Relaxed structures from a DFT study of Rh on C's site in SiC (P63mc); 4H polytype, quasi-cubic (k) C site

They can include metastable forms, forms that only their symmetry keeps from distorting, and reference structures, such as a clean host or a free molecule. Many lattices were held, and may come from another functional.

A supercell with the defect (35 C, 1 Rh and 36 Si atoms, charge +1), relaxed in r2SCAN:
72
Lattice="9.228 0 0 4.614 7.9917 0 0 0 10.0714" pbc="T T T"
Si 4.613 2.664 0.013
Si 7.695 2.676 0.014
Si 10.76 2.676 0.013
Si 6.164 5.326 0.013
Si 9.227 5.328 0.007
Si 12.29 5.326 0.014
Si 7.697 7.981 0.014
Si 10.757 7.981 0.013
Rh -0.001 0 1.406
C 3.1 0.003 1.897
C 6.126 0.005 1.895
C 1.554 2.684 1.895
C 4.613 2.664 1.895
C 7.674 2.684 1.897
C 3.066 5.304 1.897
C 6.16 5.303 1.895
C 9.227 5.328 1.889
Si 3.08 1.779 2.524
Si 6.146 1.779 2.524
Si 4.613 4.434 2.524
Si 7.691 4.442 2.519
Si 10.763 4.441 2.519
Si 9.228 7.101 2.519
Si 9.228 1.868 2.571
Si 6.231 7.057 2.571
Si 12.223 7.058 2.571
C 3.075 1.776 4.417
C 6.151 1.776 4.417
C 4.613 4.44 4.417
C 7.694 4.443 4.407
C 10.761 4.442 4.407
C 9.228 7.098 4.407
C 9.228 1.789 4.455
C 6.163 7.097 4.455
C 12.292 7.097 4.455
Si -0.001 0 5.024
Si 3.093 0.001 5.032
Si 6.135 0.002 5.033
Si 1.547 2.677 5.033
Si 4.613 2.664 5.039
Si 7.679 2.678 5.032
Si 3.068 5.312 5.032
Si 6.158 5.312 5.033
Si 9.227 5.328 5.035
C 4.613 2.664 6.931
C 7.684 2.686 6.911
C 10.771 2.686 6.912
C 6.168 5.312 6.912
C 9.227 5.328 6.925
C 12.286 5.312 6.911
C 7.712 7.985 6.911
C 10.743 7.985 6.912
C -0.001 0 7.029
Si 1.626 0.938 7.496
Si 7.602 0.939 7.496
Si 4.613 6.114 7.496
Si 4.613 0.893 7.568
Si 3.08 3.55 7.568
Si 6.147 3.549 7.568
Si 9.227 3.558 7.558
Si 7.694 6.213 7.558
Si 10.76 6.213 7.558
Si -0.001 0 9.223
C 1.586 0.915 9.398
C 7.641 0.916 9.398
C 9.227 3.551 9.449
C 4.613 6.16 9.398
C 7.688 6.216 9.449
C 10.766 6.216 9.449
C 4.613 0.886 9.457
C 3.073 3.553 9.457
C 6.153 3.553 9.457

A supercell with the defect (127 C, 1 Rh and 128 Si atoms, charge +1), relaxed in r2SCAN:
256
Lattice="12.304 0 0 6.152 10.6556 0 0 0 20.1428" pbc="T T T"
Si 6.151 -0.001 0.004
Si 4.614 2.663 0.004
Si 7.688 2.664 0.005
Si 10.767 2.683 0.009
Si 13.839 2.682 0.006
Si 3.075 5.327 0.004
Si 6.151 5.326 0.005
Si 9.228 5.328 0.006
Si 12.303 5.332 0.005
Si 7.707 7.982 0.009
Si 10.77 7.989 0.005
Si 13.838 7.989 0.005
Si 16.901 7.983 0.008
Si 9.242 10.644 0.006
Si 15.364 10.645 0.007
Rh 18.453 10.653 1.428
C 3.114 0.003 1.888
C 6.151 0.002 1.888
C 9.188 0.006 1.89
C 1.56 2.696 1.889
C 4.616 2.665 1.889
C 7.688 2.666 1.889
C 10.743 2.699 1.892
C 3.077 5.326 1.888
C 6.152 5.325 1.889
C 9.228 5.327 1.888
C 12.303 5.33 1.891
C 4.598 7.953 1.89
C 7.709 7.953 1.893
C 10.767 7.989 1.891
C 13.84 7.99 1.891
Si 3.083 1.78 2.527
Si 6.153 1.778 2.523
Si 9.223 1.782 2.529
Si 4.616 4.44 2.523
Si 7.691 4.44 2.522
Si 10.756 4.459 2.526
Si 13.85 4.459 2.527
Si 6.154 7.096 2.529
Si 9.239 7.086 2.526
Si 12.305 7.104 2.524
Si 15.369 7.087 2.527
Si 10.786 9.765 2.527
Si 13.822 9.766 2.528
Si 12.303 1.889 2.57
Si 7.788 9.71 2.571
Si 16.818 9.709 2.572
C 3.076 1.777 4.418
C 6.154 1.777 4.415
C 9.23 1.777 4.419
C 12.305 1.796 4.439
C 4.616 4.441 4.415
C 7.692 4.441 4.415
C 10.766 4.445 4.417
C 13.845 4.444 4.417
C 6.154 7.106 4.419
C 9.232 7.102 4.417
C 12.306 7.105 4.415
C 15.379 7.102 4.418
C 7.708 9.759 4.44
C 10.771 9.768 4.417
C 13.84 9.769 4.418
C 16.903 9.759 4.441
Si 0 0 5.026
Si 6.152 0.002 5.044
Si 4.616 2.665 5.041
Si 7.689 2.665 5.041
Si 3.078 5.327 5.044
Si 6.153 5.327 5.041
Si 9.227 5.328 5.044
Si 12.304 5.33 5.042
Si 10.768 7.991 5.042
Si 13.841 7.991 5.043
Si 3.086 0.003 5.052
Si 9.219 0.003 5.053
Si 1.545 2.671 5.052
Si 10.76 2.672 5.052
Si 4.612 7.982 5.053
Si 7.694 7.982 5.052
C 0 0 6.92
C 3.079 0.001 6.933
C 6.152 0.001 6.929
C 9.225 0.001 6.934
C 1.54 2.666 6.933
C 4.614 2.664 6.927
C 7.689 2.664 6.928
C 10.763 2.666 6.933
C 3.077 5.327 6.929
C 6.152 5.327 6.928
C 9.227 5.327 6.929
C 12.304 5.328 6.927
C 4.614 7.988 6.934
C 7.691 7.988 6.933
C 10.766 7.992 6.927
C 13.842 7.992 6.927
Si 1.536 0.887 7.557
Si 4.614 0.889 7.56
Si 7.688 0.889 7.561
Si 10.766 0.887 7.557
Si 3.077 3.551 7.56
Si 6.151 3.551 7.557
Si 9.225 3.551 7.561
Si 12.303 3.552 7.559
Si 4.614 6.213 7.561
Si 7.688 6.213 7.561
Si 10.765 6.215 7.557
Si 13.841 6.215 7.557
Si 6.151 8.879 7.557
Si 9.228 8.878 7.559
Si 12.303 8.879 7.557
Si 15.378 8.878 7.559
C 6.15 3.55 9.45
C 10.764 6.214 9.449
C 13.84 6.214 9.449
C 12.302 8.878 9.449
C 1.535 0.886 9.451
C 4.612 0.887 9.453
C 7.688 0.887 9.453
C 10.765 0.886 9.451
C 3.074 3.55 9.453
C 9.225 3.55 9.453
C 12.302 3.55 9.451
C 4.612 6.214 9.453
C 7.687 6.214 9.453
C 6.15 8.879 9.451
C 9.226 8.878 9.451
C 15.378 8.878 9.451
Si -0.001 -0.001 10.071
Si 6.151 -0.001 10.07
Si 1.536 2.663 10.071
Si 4.614 2.663 10.072
Si 7.688 2.663 10.072
Si 10.766 2.663 10.071
Si 3.075 5.327 10.07
Si 6.151 5.326 10.072
Si 9.227 5.327 10.07
Si 12.303 5.328 10.068
Si 4.613 7.991 10.071
Si 7.689 7.991 10.071
Si 10.766 7.99 10.069
Si 13.84 7.99 10.069
Si 9.226 10.654 10.071
Si 15.379 10.654 10.071
C 0 0 11.962
C 3.075 -0.001 11.962
C 6.152 0 11.957
C 9.229 -0.001 11.962
C 1.537 2.663 11.962
C 4.615 2.664 11.959
C 7.689 2.664 11.959
C 10.767 2.663 11.962
C 3.076 5.328 11.957
C 6.152 5.327 11.959
C 9.227 5.327 11.957
C 12.304 5.329 11.956
C 4.614 7.993 11.962
C 7.69 7.993 11.962
C 10.767 7.991 11.956
C 13.841 7.991 11.956
Si 3.079 1.778 12.584
Si 6.153 1.776 12.586
Si 9.227 1.778 12.584
Si 12.305 1.774 12.587
Si 4.615 4.441 12.586
Si 7.691 4.441 12.586
Si 10.767 4.444 12.581
Si 13.842 4.444 12.581
Si 6.153 7.102 12.584
Si 9.232 7.103 12.581
Si 12.305 7.104 12.584
Si 15.378 7.103 12.582
Si 7.689 9.769 12.587
Si 10.769 9.766 12.581
Si 13.841 9.766 12.582
Si 16.921 9.769 12.587
C 3.08 1.779 14.478
C 6.154 1.777 14.482
C 9.228 1.779 14.479
C 12.306 1.775 14.496
C 4.616 4.442 14.482
C 7.693 4.442 14.482
C 10.769 4.447 14.475
C 13.843 4.447 14.475
C 6.154 7.103 14.479
C 9.235 7.104 14.475
C 12.306 7.106 14.48
C 15.378 7.104 14.475
C 7.69 9.771 14.496
C 10.772 9.766 14.475
C 13.841 9.766 14.475
C 16.923 9.771 14.496
Si 0.001 0.001 15.105
Si 3.09 0 15.086
Si 6.153 0.001 15.099
Si 9.217 0.001 15.086
Si 1.545 2.677 15.086
Si 4.617 2.666 15.102
Si 7.689 2.666 15.102
Si 10.762 2.677 15.086
Si 3.077 5.329 15.099
Si 6.153 5.326 15.102
Si 9.229 5.329 15.099
Si 12.305 5.332 15.1
Si 4.609 7.982 15.086
Si 7.698 7.982 15.086
Si 10.77 7.991 15.1
Si 13.841 7.992 15.1
C 4.615 2.665 16.992
C 7.69 2.665 16.992
C 10.761 2.688 16.972
C 13.848 2.688 16.971
C 6.153 5.327 16.993
C 9.231 5.33 16.989
C 12.305 5.331 16.991
C 15.378 5.33 16.989
C 7.708 7.975 16.972
C 10.769 7.991 16.991
C 13.841 7.992 16.991
C 16.902 7.976 16.972
C 9.251 10.649 16.971
C 15.359 10.65 16.972
C 12.305 10.653 16.989
C 0.001 0.001 17.093
Si 1.625 0.939 17.561
Si 4.628 0.89 17.624
Si 7.676 0.891 17.624
Si 10.679 0.94 17.562
Si 3.085 3.562 17.624
Si 6.151 3.551 17.627
Si 9.218 3.563 17.625
Si 12.304 3.561 17.619
Si 4.609 6.202 17.624
Si 7.694 6.201 17.625
Si 10.766 6.216 17.626
Si 13.841 6.216 17.625
Si 6.153 8.778 17.563
Si 9.236 8.875 17.62
Si 12.304 8.879 17.625
Si 15.372 8.875 17.62
Si -0.001 0 19.326
C 1.588 0.917 19.463
C 4.614 0.886 19.516
C 7.686 0.886 19.517
C 10.714 0.918 19.466
C 3.074 3.552 19.516
C 6.15 3.55 19.519
C 9.226 3.553 19.517
C 12.302 3.551 19.514
C 4.611 6.213 19.517
C 7.69 6.213 19.517
C 10.764 6.214 19.519
C 13.841 6.214 19.519
C 6.152 8.819 19.467
C 9.226 8.878 19.514
C 12.303 8.878 19.519
C 15.379 8.879 19.515

A supercell with the defect (35 C, 1 Rh and 36 Si atoms, charge +1), relaxed in HSE06 with r2SCAN's correction to the forces for the k-mesh:
72
Lattice="9.2062 0 0 4.6031 7.9728 0 0 0 10.0483" pbc="T T T"
Si 4.6 2.655 0.013
Si 7.675 2.666 0.015
Si 10.731 2.666 0.015
Si 6.147 5.313 0.014
Si 9.203 5.313 0.006
Si 12.259 5.314 0.016
Si 7.675 7.959 0.016
Si 10.731 7.96 0.015
Rh 4.602 7.971 1.365
C 3.09 0.002 1.894
C 6.116 0.003 1.893
C 1.549 2.673 1.893
C 4.603 2.657 1.89
C 7.659 2.674 1.895
C 3.06 5.294 1.895
C 6.145 5.293 1.893
C 9.206 5.314 1.884
Si 3.076 1.776 2.518
Si 6.135 1.776 2.518
Si 4.605 4.426 2.518
Si 7.677 4.433 2.513
Si 10.74 4.432 2.513
Si 9.209 7.086 2.513
Si 9.209 1.848 2.562
Si 6.205 7.051 2.561
Si 12.211 7.051 2.562
C 3.075 1.778 4.407
C 6.143 1.778 4.407
C 9.213 1.787 4.445
C 4.609 4.435 4.407
C 7.683 4.438 4.396
C 10.741 4.438 4.396
C 6.152 7.088 4.445
C 9.213 7.087 4.396
C 12.272 7.088 4.445
Si 0.003 0.003 5.02
Si 3.089 0.005 5.017
Si 6.124 0.005 5.018
Si 1.547 2.675 5.018
Si 4.606 2.661 5.027
Si 7.665 2.675 5.018
Si 3.064 5.303 5.017
Si 6.147 5.303 5.018
Si 9.209 5.319 5.023
C 4.604 2.658 6.916
C 7.668 2.682 6.894
C 10.747 2.682 6.895
C 6.156 5.299 6.895
C 9.207 5.315 6.909
C 12.257 5.299 6.894
C 7.697 7.965 6.893
C 10.718 7.965 6.895
C 0.001 0 7.025
Si 1.629 0.938 7.478
Si 7.575 0.939 7.478
Si 9.204 3.547 7.541
Si 4.601 6.088 7.478
Si 7.675 6.196 7.541
Si 10.733 6.196 7.541
Si 4.601 0.888 7.552
Si 3.071 3.539 7.552
Si 6.132 3.538 7.552
Si 13.807 7.971 9.161
C 1.575 0.907 9.377
C 4.597 0.878 9.437
C 7.621 0.907 9.378
C 3.06 3.54 9.437
C 6.134 3.54 9.436
C 9.2 3.537 9.427
C 4.596 6.144 9.378
C 7.664 6.197 9.427
C 10.735 6.197 9.428

A supercell with the defect (35 C, 1 Rh and 36 Si atoms, charge +1), relaxed in PBEsol with r2SCAN's correction to the forces for the k-mesh:
72
Lattice="9.2371 0 0 4.6185 7.9995 0 0 0 10.0796" pbc="T T T"
Si 4.615 2.664 0.013
Si 7.701 2.675 0.016
Si 10.767 2.675 0.015
Si 6.167 5.331 0.015
Si 9.233 5.331 0.006
Si 12.3 5.331 0.016
Si 7.7 7.986 0.016
Si 10.767 7.987 0.015
Rh 0.001 0 1.376
C 3.102 0.003 1.901
C 6.135 0.004 1.898
C 1.556 2.683 1.898
C 4.618 2.666 1.896
C 7.683 2.684 1.9
C 3.071 5.311 1.901
C 6.165 5.309 1.899
C 9.237 5.332 1.89
Si 3.087 1.782 2.526
Si 6.156 1.783 2.526
Si 4.621 4.44 2.526
Si 7.703 4.449 2.522
Si 10.775 4.447 2.521
Si 9.241 7.108 2.521
Si 9.24 1.862 2.568
Si 6.231 7.07 2.568
Si 12.248 7.072 2.568
C 3.086 1.784 4.42
C 6.164 1.784 4.42
C 4.625 4.45 4.42
C 7.71 4.454 4.41
C 10.777 4.453 4.409
C 9.244 7.111 4.41
C 9.244 1.794 4.457
C 6.173 7.112 4.457
C 12.314 7.112 4.457
Si 0.003 0.004 5.036
Si 3.099 0.005 5.032
Si 6.145 0.006 5.034
Si 1.553 2.684 5.034
Si 4.622 2.67 5.043
Si 7.691 2.685 5.033
Si 3.075 5.321 5.033
Si 6.168 5.321 5.034
Si 9.24 5.337 5.04
C 4.619 2.666 6.937
C 7.694 2.692 6.915
C 10.782 2.692 6.916
C 6.178 5.316 6.916
C 9.238 5.333 6.931
C 12.297 5.316 6.914
C 7.723 7.99 6.914
C 10.753 7.991 6.916
C 0.001 0 7.04
Si 1.631 0.939 7.499
Si 7.603 0.941 7.499
Si 4.616 6.112 7.499
Si 4.616 0.891 7.576
Si 3.081 3.551 7.576
Si 6.152 3.55 7.576
Si 9.235 3.559 7.565
Si 7.701 6.216 7.565
Si 10.77 6.217 7.565
Si 13.852 7.997 9.205
C 1.582 0.911 9.408
C 7.643 0.912 9.408
C 4.611 6.16 9.408
C 4.612 0.88 9.467
C 9.23 3.549 9.457
C 3.07 3.552 9.467
C 6.154 3.551 9.467
C 7.69 6.217 9.458
C 10.771 6.217 9.458
